Relaxed crystal structures

Li2Ir (P-3m1), relaxed in r2SCAN:
{"group": "P-3m1", "cell": {"a": 2.69, "c": 6.932}, "sites": [["Ir", "1a", 0, 0, 0], ["Li", "2d", "1/3", "2/3", 0.3013]]}

IrTe2 (P-3m1), relaxed in PBEsol:
{"group": "P-3m1", "cell": {"a": 3.937, "c": 5.326}, "sites": [["Ir", "1a", 0, 0, 0], ["Te", "2d", "1/3", "2/3", 0.2547]]}

Pt2B (P-3m1), relaxed in r2SCAN:
{"group": "P-3m1", "cell": {"a": 3.273, "c": 4.26}, "sites": [["B", "1a", 0, 0, 0], ["Pt", "2d", "1/3", "2/3", 0.2484]]}

TiCd2 (P-3m1), relaxed in PBEsol:
{"group": "P-3m1", "cell": {"a": 2.958, "c": 7.48}, "sites": [["Ti", "1a", 0, 0, 0], ["Cd", "2d", "1/3", "2/3", 0.3264]]}

Yb2C (P-3m1), relaxed in r2SCAN:
{"group": "P-3m1", "cell": {"a": 3.578, "c": 6.282}, "sites": [["C", "1a", 0, 0, 0], ["Yb", "2d", "1/3", "2/3", 0.2071]]}

RePt2 (P-3m1), relaxed in r2SCAN:
{"group": "P-3m1", "cell": {"a": 2.767, "c": 6.78}, "sites": [["Re", "1a", 0, 0, 0], ["Pt", "2d", "1/3", "2/3", 0.3237]]}

RePd2 (P-3m1), relaxed in r2SCAN:
{"group": "P-3m1", "cell": {"a": 2.743, "c": 6.758}, "sites": [["Re", "1a", 0, 0, 0], ["Pd", "2d", "1/3", "2/3", 0.3261]]}

Zn2Al (P-3m1), relaxed in PBEsol:
{"group": "P-3m1", "cell": {"a": 2.8, "c": 6.565}, "sites": [["Al", "1a", 0, 0, 0], ["Zn", "2d", "1/3", "2/3", 0.3381]]}

RuPt2 (P-3m1), relaxed in PBEsol:
{"group": "P-3m1", "cell": {"a": 2.734, "c": 6.699}, "sites": [["Ru", "1a", 0, 0, 0], ["Pt", "2d", "1/3", "2/3", 0.3244]]}
